Relaxed structures from a DFT study of these cases:
- W on Ga's site with added H near the interface of amorphous HfO2 on amorphous InGaZnO4
- W on Ga's site near the interface of amorphous HfO2 on amorphous InGaZnO4

They can include metastable forms and reference structures, such as a clean host or a free molecule. Learned potentials proposed many of the starting structures, and made any amorphous part.

A periodic cell (Ga19Hf40In20O160WZn20, charge +1), relaxed in r2SCAN:
260
Lattice="11 0 0 0 11 0 0 0 26.3517" pbc="T T T"
O 7.816 1.058 0.072
O 6.007 8.386 0.107
In 1.699 9.311 0.227
O 4.36 5.699 0.421
O 5.158 0.076 0.453
Ga 0.82 4.337 0.721
O 3.41 8.267 0.665
In 9.49 2.155 0.9
O 10.315 5.572 0.867
Zn 5.229 2.014 1
O 0.198 7.94 1.123
O 7.571 9.773 1.539
Zn 6.95 7.504 1.596
O 7.146 5.423 1.695
In 4.835 9.561 1.825
O 0.738 10.277 1.848
In 1.86 1.04 1.901
In 9.666 9.575 1.855
O 0.718 2.839 1.982
O 1.813 5.365 1.98
Zn 7.251 0.583 2.116
O 3.634 2.16 2.178
Ga 8.962 5.499 2.239
In 3.619 6.595 2.182
O 8.765 7.454 2.279
O 6.575 2.397 2.408
Ga 0.644 6.778 2.493
O 9.26 0.806 2.609
O 9.186 3.644 2.661
O 5.328 7.734 2.792
O 3.201 10.451 2.825
Zn 2.931 3.78 2.882
Zn 6.18 4.208 2.919
O 1.994 7.814 3.148
O 5.825 10.835 3.442
O 4.492 4.888 3.479
O 10.436 5.921 3.627
Ga 1.637 9.609 3.575
Zn 4.238 0.961 3.689
In 0.084 3.841 3.792
Zn 8.111 2.456 3.882
O 10.302 9.284 3.922
O 1.221 0.597 4.077
O 7.656 5.971 4.514
In 9.092 7.604 4.499
In 10.176 0.363 4.574
O 1.983 3.978 4.575
In 5.768 7.153 4.754
Ga 6.794 10.356 4.903
O 3.671 6.795 5.031
O 7.258 8.628 5.005
O 6.755 3.302 5.067
O 8.128 0.696 5.178
O 10.191 2.584 5.171
O 3.767 1.745 5.38
In 3.655 4.761 5.55
O 2.061 9.409 5.455
Ga 7.278 4.838 5.924
In 2.03 0.638 6.05
Zn 5.45 2.152 6.081
Ga 3.016 8.007 6.194
O 5.994 0.07 6.436
O 5.677 5.655 6.392
O 9.961 7.504 6.419
O 10.982 10.772 6.48
Zn 0.387 8.818 6.686
O 4.746 8.523 6.786
Ga 10.672 2.991 6.906
Ga 7.795 0.969 7.054
O 0.171 4.715 7.233
O 8.379 4.953 7.407
O 1.816 7.399 7.437
Ga 9.898 6.045 7.481
O 1.054 1.912 7.615
O 3.282 4.233 7.555
Ga 4.882 10.161 7.587
O 6.535 2.249 7.701
O 3.145 10.818 7.686
O 9.222 2.166 7.769
Zn 5.68 7.073 7.776
O 8.494 10.511 7.907
Zn 1.797 5.542 8.019
In 10.386 0.361 8.439
O 0.658 9.537 8.824
Zn 2.225 2.566 8.944
In 7.856 3.482 8.944
O 4.415 6.388 9.042
O 7.017 7.612 9.026
Ga 4.336 4.509 9.155
O 10.44 6.521 9.225
Ga 2.386 10.047 9.168
Zn 5.591 1.485 9.346
O 5.433 10.542 9.32
O 4.063 2.654 9.63
In 7.725 9.445 9.587
O 6.167 4.565 9.777
O 3.667 8.83 9.842
O 2.402 5.222 9.961
Ga 0.128 8.145 9.967
Ga 3.185 6.98 10.336
O 10.238 0.9 10.417
O 7.075 2.093 10.402
O 9.189 3.906 10.511
O 2.633 0.14 10.61
Ga 9.737 5.647 10.718
In 6.38 6.476 10.668
O 9.573 8.74 10.651
O 1.556 2.617 10.833
O 1.582 7.743 11.021
In 8.296 0.507 11.233
W 4.544 9.892 11.229
Zn 0.798 0.485 11.491
Ga 1.764 4.321 11.53
O 8.292 6.383 11.573
O 5.062 0.554 11.741
In 3.466 1.963 11.665
O 4.538 6.705 11.673
O 6.004 8.985 11.713
Zn 6.805 3.29 11.853
O 0.112 5.159 11.866
O 3.597 4.062 12.141
In 9.946 3.142 12.381
O 3.425 9.38 12.55
O 0.524 9.878 12.622
In 9.231 8.463 12.671
O 8.117 2.057 12.841
Ga 1.547 8.353 12.949
Ga 3.997 5.616 13.043
O 0.028 1.549 13.126
O 6.347 4.606 13.096
O 8.555 10.478 13.085
O 10.903 7.435 13.413
O 2.95 1.055 13.506
O 1.389 3.894 13.514
O 2.415 6.657 13.515
Zn 7.955 5.788 13.565
O 9.543 4.559 13.936
O 7.803 7.652 13.875
Zn 6.358 8.805 13.891
Zn 10.503 10.78 13.951
Hf 0.468 5.654 14.133
Zn 3.401 10.301 14.421
Hf 1.556 2.114 14.453
Hf 7.733 0.89 14.573
O 4.452 5.605 14.836
O 5.903 2.141 14.947
O 4.728 8.495 14.901
O 2.015 8.87 14.96
Hf 5.873 4.202 15.134
O 6.599 10.358 15.17
O 9.318 10.963 15.484
O 0.928 0.366 15.64
Hf 3.242 7.224 15.64
O 8.604 2.368 15.749
O 7.421 5.263 15.723
O 2.922 2.747 15.845
O 0.201 2.912 15.833
O 10.301 6 15.811
O 1.768 5.667 15.884
Hf 9.309 4.253 16.104
O 4.14 10.834 16.164
Hf 4.623 1.711 16.538
Hf 10.236 1.283 16.702
Hf 5.615 9.308 16.699
Hf 1.048 9.644 16.802
O 5.316 3.814 17.006
O 7.253 8.111 17.026
O 10.55 8.217 17.121
O 4.515 7.635 17.304
O 2.079 7.845 17.292
Hf 1.816 3.472 17.437
Hf 0.505 6.412 17.43
O 10.884 4.33 17.646
O 8.414 4.652 17.905
Hf 7.02 6.1 17.87
O 10.452 10.6 17.897
O 5.838 1.392 18.059
Hf 8.887 8.833 18.149
O 2.276 10.296 18.204
O 3.445 2.428 18.337
O 1.009 1.915 18.372
O 9.319 2.001 18.36
O 2.078 5.235 18.584
O 7.882 10.504 18.591
O 5.122 9.794 18.677
Hf 3.389 8.549 18.993
Hf 5.271 3.304 19.11
O 8.145 7.171 19.139
O 5.822 5.307 19.169
Hf 9.817 3.799 19.327
O 10.547 6.131 19.327
Hf 2.514 0.886 19.606
Hf 9.552 0.444 19.699
Hf 6.215 0.217 19.799
O 1.54 7.867 19.785
O 9.852 9.013 19.988
O 6.835 2.594 20.175
O 4.52 1.296 20.374
Hf 1.322 5.832 20.379
O 8.576 4.801 20.496
O 0.462 0.239 20.574
O 4.16 7.553 20.573
O 2.923 9.994 20.577
O 0.42 4.035 20.685
O 9.644 2.239 20.817
O 4.246 3.931 20.762
Hf 9.2 6.693 20.907
O 8.005 0.206 20.989
Hf 0.663 9.196 21.093
O 2.239 2.06 21.296
O 5.913 9.896 21.5
Hf 4.523 5.789 21.668
Hf 7.506 3.596 21.77
O 0.052 7.037 21.788
Hf 0.357 2.25 21.877
O 7.868 7.835 21.863
O 2.44 5.956 22.033
O 6.426 5.288 22.144
Hf 4.077 9.276 22.246
Hf 4.086 2.371 22.277
Hf 7.827 9.783 22.43
O 1.997 8.726 22.603
O 10.025 9.583 22.571
O 3.957 0.256 22.825
O 8.838 5.561 22.849
O 6.097 2.483 22.884
O 4.977 7.412 23.081
O 4.058 4.322 23.203
O 8.645 2.884 23.307
O 0.573 0.813 23.443
O 0.351 3.403 23.521
Hf 7.185 6.72 23.54
Hf 1.436 7.004 23.487
O 8.459 0.091 24.047
O 7.183 8.742 24.128
O 3.211 2.147 24.269
Hf 9.621 4.411 24.381
Hf 10.346 10.427 24.398
O 6.069 0.311 24.543
O 3.895 9.294 24.503
Hf 7.236 2.014 24.601
O 0.006 6.03 24.6
O 2.874 6.37 24.724
O 5.821 5.825 24.833
Hf 4.074 0.271 24.859
O 0.547 8.627 24.895
Hf 1.155 2.066 24.997
Hf 3.942 4.344 25.176
O 8.418 6.347 25.247
Hf 4.524 7.436 25.299
O 5.507 3.051 25.721
O 8.171 3.615 25.655
Hf 7.208 10.031 25.798
O 10.752 0.798 25.921
O 10.692 3.325 25.924
Hf 10.083 7.266 25.897
O 9.248 9.25 25.928
O 2.204 3.694 26.007
O 2.34 0.401 26.104
Zn 6.79 4.874 26.238

A periodic cell (Ga19Hf40In20O160WZn20, charge +1), relaxed in r2SCAN:
260
Lattice="11 0 0 0 11 0 0 0 26.3517" pbc="T T T"
O 7.816 1.059 0.072
O 6.007 8.387 0.107
In 1.699 9.312 0.227
O 4.36 5.7 0.422
O 5.158 0.077 0.453
Ga 0.82 4.338 0.722
O 3.411 8.269 0.665
In 9.489 2.158 0.9
O 10.315 5.573 0.868
Zn 5.229 2.015 1
O 0.198 7.941 1.123
O 7.571 9.774 1.539
Zn 6.951 7.506 1.597
O 7.147 5.425 1.696
In 4.835 9.562 1.826
O 0.738 10.279 1.848
In 1.86 1.042 1.901
In 9.667 9.577 1.856
O 0.719 2.841 1.983
O 1.813 5.367 1.98
Zn 7.251 0.584 2.116
O 3.635 2.161 2.179
Ga 8.962 5.501 2.24
In 3.62 6.596 2.183
O 8.766 7.456 2.28
O 6.575 2.398 2.408
Ga 0.644 6.779 2.493
O 9.26 0.808 2.61
O 9.186 3.646 2.662
O 5.329 7.735 2.792
O 3.2 10.452 2.825
Zn 2.931 3.781 2.883
Zn 6.18 4.209 2.918
O 1.994 7.815 3.149
O 5.826 10.837 3.443
O 4.493 4.889 3.479
O 10.437 5.923 3.628
Ga 1.636 9.611 3.575
Zn 4.238 0.961 3.69
In 0.084 3.843 3.793
Zn 8.111 2.458 3.882
O 10.304 9.286 3.923
O 1.221 0.599 4.077
O 7.657 5.973 4.515
In 9.093 7.607 4.5
In 10.176 0.365 4.575
O 1.984 3.98 4.576
In 5.77 7.155 4.755
Ga 6.795 10.358 4.903
O 3.672 6.797 5.031
O 7.259 8.63 5.005
O 6.755 3.304 5.067
O 8.128 0.699 5.179
O 10.192 2.585 5.172
O 3.767 1.746 5.381
O 2.061 9.41 5.456
In 3.656 4.763 5.55
Ga 7.278 4.84 5.924
In 2.03 0.64 6.05
Zn 5.45 2.154 6.082
Ga 3.016 8.009 6.193
O 5.995 0.072 6.436
O 5.678 5.657 6.393
O 9.962 7.506 6.421
O 10.982 10.774 6.481
Zn 0.388 8.82 6.687
O 4.747 8.525 6.786
Ga 10.673 2.993 6.907
Ga 7.796 0.972 7.055
O 0.172 4.717 7.234
O 8.38 4.955 7.408
O 1.817 7.4 7.437
Ga 9.898 6.047 7.482
O 1.055 1.913 7.616
O 3.283 4.236 7.556
Ga 4.883 10.163 7.587
O 6.535 2.252 7.702
O 3.146 10.819 7.686
O 9.222 2.168 7.77
Zn 5.679 7.074 7.777
O 8.494 10.513 7.908
Zn 1.798 5.543 8.02
In 10.386 0.363 8.44
O 0.659 9.538 8.825
Zn 2.226 2.567 8.946
In 7.856 3.483 8.945
O 4.417 6.39 9.044
O 7.017 7.613 9.027
Ga 4.337 4.511 9.157
O 10.44 6.522 9.226
Ga 2.387 10.048 9.169
Zn 5.592 1.486 9.346
O 5.433 10.543 9.32
O 4.063 2.655 9.631
In 7.725 9.447 9.586
O 6.168 4.566 9.78
O 3.667 8.831 9.843
O 2.402 5.223 9.962
Ga 0.128 8.147 9.969
Ga 3.185 6.981 10.338
O 10.238 0.901 10.418
O 7.075 2.094 10.403
O 9.19 3.908 10.511
O 2.634 0.141 10.611
Ga 9.737 5.648 10.719
In 6.38 6.478 10.669
O 9.573 8.742 10.652
O 1.556 2.618 10.835
O 1.582 7.744 11.022
In 8.296 0.508 11.234
W 4.544 9.893 11.23
Zn 0.798 0.486 11.492
Ga 1.764 4.322 11.531
O 8.292 6.385 11.574
O 5.063 0.555 11.743
In 3.466 1.964 11.666
O 4.538 6.706 11.675
O 6.004 8.985 11.713
Zn 6.805 3.292 11.852
O 0.113 5.16 11.866
O 3.596 4.064 12.142
In 9.945 3.143 12.382
O 3.425 9.382 12.551
O 0.525 9.879 12.623
In 9.229 8.462 12.672
O 8.116 2.057 12.841
Ga 3.997 5.617 13.045
Ga 1.547 8.354 12.95
O 0.027 1.55 13.127
O 6.347 4.606 13.097
O 8.554 10.478 13.085
O 10.902 7.437 13.413
O 2.95 1.056 13.507
O 1.388 3.895 13.515
O 2.414 6.658 13.516
Zn 7.954 5.789 13.566
O 9.542 4.559 13.937
O 7.801 7.653 13.877
Zn 6.357 8.806 13.891
Zn 10.502 10.78 13.951
Hf 0.467 5.655 14.134
Zn 3.4 10.302 14.422
Hf 1.555 2.115 14.453
Hf 7.732 0.891 14.574
O 4.452 5.606 14.837
O 5.902 2.142 14.948
O 4.727 8.496 14.902
O 2.014 8.871 14.961
Hf 5.873 4.203 15.135
O 6.598 10.359 15.17
O 9.317 10.964 15.485
O 0.927 0.367 15.64
Hf 3.242 7.225 15.641
O 8.603 2.368 15.75
O 7.421 5.264 15.723
O 2.921 2.748 15.846
O 0.2 2.912 15.833
O 10.301 6.001 15.812
O 1.767 5.668 15.885
Hf 9.308 4.254 16.105
O 4.139 10.835 16.165
Hf 4.623 1.712 16.538
Hf 10.235 1.284 16.702
Hf 5.615 9.309 16.699
Hf 1.048 9.645 16.803
O 5.315 3.815 17.006
O 7.253 8.112 17.026
O 10.549 8.218 17.122
O 4.515 7.636 17.305
O 2.079 7.846 17.293
Hf 1.816 3.473 17.438
Hf 0.505 6.413 17.43
O 10.884 4.331 17.647
O 8.414 4.653 17.906
Hf 7.021 6.102 17.87
O 10.451 10.601 17.897
O 5.838 1.393 18.06
Hf 8.887 8.834 18.149
O 2.275 10.297 18.204
O 3.444 2.429 18.337
O 1.009 1.916 18.373
O 9.319 2.002 18.36
O 2.078 5.236 18.585
O 7.882 10.505 18.592
O 5.122 9.795 18.677
Hf 3.388 8.55 18.994
Hf 5.27 3.305 19.11
O 8.145 7.172 19.139
O 5.823 5.308 19.169
Hf 9.817 3.8 19.328
O 10.547 6.132 19.327
Hf 2.514 0.888 19.606
Hf 9.552 0.445 19.699
Hf 6.214 0.218 19.799
O 1.54 7.869 19.786
O 9.852 9.015 19.989
O 6.835 2.595 20.175
O 4.519 1.297 20.375
Hf 1.322 5.833 20.38
O 8.576 4.802 20.497
O 0.462 0.24 20.574
O 4.16 7.554 20.573
O 2.923 9.995 20.578
O 0.42 4.036 20.686
O 9.644 2.24 20.817
O 4.246 3.933 20.762
Hf 9.2 6.695 20.908
O 8.004 0.207 20.99
Hf 0.663 9.197 21.093
O 2.239 2.062 21.296
O 5.913 9.898 21.5
Hf 4.523 5.79 21.669
Hf 7.506 3.598 21.77
O 0.052 7.039 21.789
Hf 0.357 2.251 21.877
O 7.867 7.837 21.863
O 2.44 5.957 22.034
O 6.425 5.29 22.145
Hf 4.077 9.277 22.247
Hf 4.086 2.372 22.277
Hf 7.826 9.785 22.43
O 1.997 8.727 22.603
O 10.024 9.585 22.571
O 3.957 0.257 22.825
O 8.838 5.563 22.849
O 6.097 2.484 22.885
O 4.977 7.414 23.081
O 4.058 4.323 23.203
O 8.644 2.886 23.308
O 0.573 0.814 23.444
O 0.351 3.405 23.521
Hf 7.185 6.721 23.54
Hf 1.435 7.005 23.488
O 8.459 0.092 24.048
O 7.183 8.743 24.128
O 3.21 2.148 24.269
Hf 9.621 4.412 24.381
Hf 10.346 10.428 24.398
O 6.069 0.312 24.543
O 3.895 9.295 24.504
Hf 7.235 2.015 24.602
O 0.006 6.032 24.601
O 2.874 6.372 24.725
O 5.821 5.826 24.833
Hf 4.074 0.273 24.859
O 0.547 8.629 24.895
Hf 1.155 2.068 24.998
Hf 3.942 4.345 25.177
O 8.417 6.348 25.248
Hf 4.523 7.437 25.3
O 5.506 3.052 25.72
O 8.172 3.616 25.656
Hf 7.208 10.032 25.799
O 10.751 0.8 25.921
O 10.692 3.327 25.925
Hf 10.082 7.268 25.898
O 9.248 9.251 25.929
O 2.205 3.695 26.007
O 2.34 0.403 26.105
Zn 6.792 4.878 26.237

A periodic cell (Ga19Hf40In20O160WZn20, charge +2, net moment 1 μB), relaxed in r2SCAN:
260
Lattice="11 0 0 0 11 0 0 0 26.3517" pbc="T T T"
O 7.807 1.049 0.068
O 5.997 8.39 0.112
In 1.688 9.315 0.227
O 4.349 5.7 0.426
O 5.149 0.079 0.458
Ga 0.821 4.34 0.727
O 3.398 8.268 0.67
In 9.472 2.166 0.886
O 10.321 5.585 0.878
Zn 5.213 2.017 0.994
O 0.189 7.951 1.127
O 7.576 9.769 1.542
Zn 6.945 7.514 1.601
O 7.145 5.435 1.69
In 4.821 9.559 1.823
In 1.861 1.044 1.895
In 9.664 9.572 1.857
O 0.729 10.287 1.854
O 0.73 2.844 1.991
O 1.806 5.364 1.999
Zn 7.234 0.584 2.092
O 3.632 2.163 2.188
Ga 8.96 5.509 2.24
In 3.61 6.593 2.185
O 8.759 7.458 2.293
O 6.574 2.405 2.387
Ga 0.636 6.784 2.494
O 9.237 0.842 2.625
O 9.194 3.659 2.65
O 5.318 7.735 2.797
O 3.196 10.45 2.834
Zn 2.922 3.779 2.9
Zn 6.163 4.21 2.88
O 1.987 7.815 3.161
O 5.828 10.842 3.436
O 4.493 4.881 3.487
O 10.434 5.932 3.64
Ga 1.629 9.61 3.576
Zn 4.236 0.96 3.688
Zn 8.119 2.449 3.836
In 0.086 3.854 3.785
O 10.303 9.291 3.929
O 1.228 0.594 4.087
O 7.653 5.973 4.525
In 9.091 7.607 4.506
In 10.185 0.376 4.565
O 1.979 3.971 4.605
In 5.763 7.132 4.748
Ga 6.811 10.351 4.879
O 3.666 6.766 5.047
O 7.252 8.619 5.019
O 6.794 3.273 5.058
O 8.156 0.667 5.202
O 10.211 2.598 5.175
O 3.77 1.754 5.384
O 2.054 9.402 5.471
In 3.662 4.73 5.569
Ga 7.286 4.816 5.911
Zn 5.472 2.149 6.045
In 2.037 0.638 6.05
Ga 3.008 7.99 6.19
O 6.008 0.08 6.407
O 5.665 5.598 6.386
O 9.96 7.515 6.437
O 10.967 10.771 6.486
Zn 0.391 8.821 6.675
O 4.748 8.499 6.776
Ga 10.697 3.01 6.9
Ga 7.802 0.988 7.048
O 0.161 4.728 7.315
O 8.376 4.956 7.408
Ga 9.882 6.066 7.511
O 1.833 7.4 7.47
Ga 4.895 10.154 7.532
O 1.071 1.915 7.615
O 3.287 4.213 7.608
O 6.542 2.269 7.683
Zn 5.664 7.03 7.747
O 3.171 10.828 7.692
O 9.245 2.177 7.764
Zn 1.813 5.542 8.037
O 8.468 10.59 8.042
In 10.421 0.391 8.431
O 0.669 9.57 8.836
Zn 2.292 2.58 8.904
In 7.875 3.477 8.92
O 7.08 7.497 8.945
O 4.474 6.357 9.092
Ga 4.361 4.486 9.213
Ga 2.412 10.025 9.162
O 5.571 10.49 9.23
Zn 5.63 1.445 9.309
O 10.388 6.581 9.264
In 7.646 9.361 9.505
O 4.121 2.621 9.646
O 3.695 8.806 9.802
O 6.198 4.513 9.897
O 2.423 5.211 9.991
Ga 0.081 8.212 9.982
O 7.148 2.005 10.349
Ga 3.176 6.976 10.342
O 10.279 0.908 10.414
O 2.752 0.085 10.619
O 9.077 3.933 10.592
O 9.501 8.904 10.607
Ga 9.726 5.646 10.736
In 6.367 6.503 10.672
O 1.626 2.56 10.818
O 1.564 7.779 11.002
W 4.609 9.844 11.186
In 8.396 0.57 11.264
O 6.131 8.896 11.384
Zn 0.878 0.533 11.482
Ga 1.782 4.269 11.542
O 8.315 6.476 11.575
O 5.16 0.496 11.695
In 3.554 1.929 11.672
Zn 6.881 3.353 11.746
O 4.522 6.71 11.687
O 0.116 5.111 11.837
O 3.613 4.036 12.164
In 9.974 3.167 12.431
In 9.175 8.433 12.618
O 3.595 9.328 12.556
O 0.565 9.892 12.58
O 8.137 2.082 12.837
Ga 3.982 5.616 13.045
Ga 1.519 8.334 12.95
O 8.46 10.443 13.023
O 0.043 1.535 13.104
O 6.382 4.597 13.084
O 10.871 7.424 13.355
O 2.974 1.026 13.489
O 1.37 3.878 13.508
O 2.392 6.648 13.499
Zn 7.95 5.768 13.566
O 9.546 4.58 13.941
O 7.85 7.624 13.922
Zn 10.523 10.758 13.91
Hf 0.476 5.658 14.136
Zn 6.477 8.758 14.206
Zn 3.448 10.274 14.424
Hf 1.574 2.085 14.454
Hf 7.709 0.928 14.571
O 4.46 5.632 14.83
O 5.894 2.146 14.93
O 2.014 8.859 14.929
O 4.736 8.535 14.958
Hf 5.872 4.21 15.118
O 6.624 10.405 15.289
O 9.337 0.001 15.394
O 0.933 0.366 15.623
O 8.586 2.38 15.744
O 7.416 5.268 15.72
Hf 3.246 7.241 15.659
O 2.921 2.757 15.828
O 0.197 2.913 15.805
O 10.305 6.01 15.804
O 1.77 5.675 15.88
Hf 9.306 4.265 16.106
O 4.114 10.847 16.187
Hf 4.621 1.725 16.539
Hf 10.231 1.294 16.68
Hf 5.586 9.369 16.817
Hf 1.028 9.648 16.799
O 5.314 3.814 16.99
O 7.214 8.113 17.03
O 10.528 8.218 17.123
O 4.483 7.679 17.344
O 2.054 7.854 17.282
Hf 1.809 3.482 17.425
Hf 0.493 6.418 17.437
O 10.876 4.33 17.633
O 8.41 4.655 17.901
Hf 7.016 6.099 17.871
O 10.421 10.605 17.857
O 5.821 1.388 18.061
Hf 8.866 8.833 18.155
O 2.239 10.296 18.21
O 0.998 1.918 18.345
O 9.31 2 18.34
O 3.433 2.441 18.328
O 2.062 5.242 18.581
O 7.84 10.497 18.587
O 5.074 9.823 18.748
Hf 3.345 8.552 19.024
Hf 5.252 3.31 19.109
O 8.136 7.171 19.142
O 5.811 5.304 19.156
Hf 9.808 3.793 19.322
O 10.528 6.123 19.325
Hf 2.495 0.892 19.605
Hf 9.538 0.44 19.686
Hf 6.207 0.253 19.838
O 1.508 7.865 19.784
O 9.84 9.062 19.973
O 6.808 2.571 20.177
O 4.49 1.304 20.378
Hf 1.303 5.827 20.385
O 8.553 4.784 20.488
O 0.446 0.252 20.563
O 4.134 7.561 20.595
O 2.881 10 20.591
O 0.402 4.032 20.683
O 9.629 2.235 20.803
O 4.236 3.939 20.763
Hf 9.182 6.668 20.918
O 8.004 0.209 20.993
Hf 0.646 9.207 21.101
O 2.218 2.069 21.291
O 5.905 9.913 21.52
Hf 4.504 5.791 21.688
Hf 7.484 3.59 21.77
O 0.033 7.035 21.785
Hf 0.336 2.242 21.875
O 7.861 7.832 21.861
O 2.42 5.95 22.038
O 6.412 5.287 22.144
Hf 4.063 2.374 22.281
Hf 4.062 9.279 22.256
Hf 7.819 9.78 22.43
O 1.983 8.723 22.605
O 10.024 9.583 22.57
O 3.938 0.259 22.827
O 8.826 5.556 22.844
O 6.077 2.477 22.882
O 4.971 7.415 23.089
O 4.045 4.325 23.208
O 8.624 2.884 23.305
O 0.564 0.812 23.442
O 0.333 3.4 23.519
Hf 7.174 6.719 23.541
Hf 1.422 7.003 23.491
O 8.451 0.086 24.045
O 7.181 8.736 24.129
O 3.197 2.149 24.271
Hf 9.614 4.406 24.378
Hf 10.338 10.428 24.399
O 6.06 0.304 24.543
O 3.883 9.296 24.506
Hf 7.217 2.01 24.602
O 10.992 6.028 24.599
O 2.863 6.375 24.727
O 5.811 5.824 24.836
Hf 4.065 0.274 24.861
O 0.538 8.625 24.898
Hf 1.146 2.071 24.996
Hf 3.939 4.345 25.184
O 8.41 6.336 25.25
Hf 4.512 7.436 25.304
O 5.5 3.045 25.712
O 8.172 3.602 25.664
Hf 7.204 10.026 25.796
O 10.74 0.805 25.92
O 10.69 3.336 25.929
Hf 10.076 7.265 25.898
O 9.241 9.247 25.927
O 2.202 3.694 26.012
O 2.331 0.402 26.108
Zn 6.809 4.889 26.227
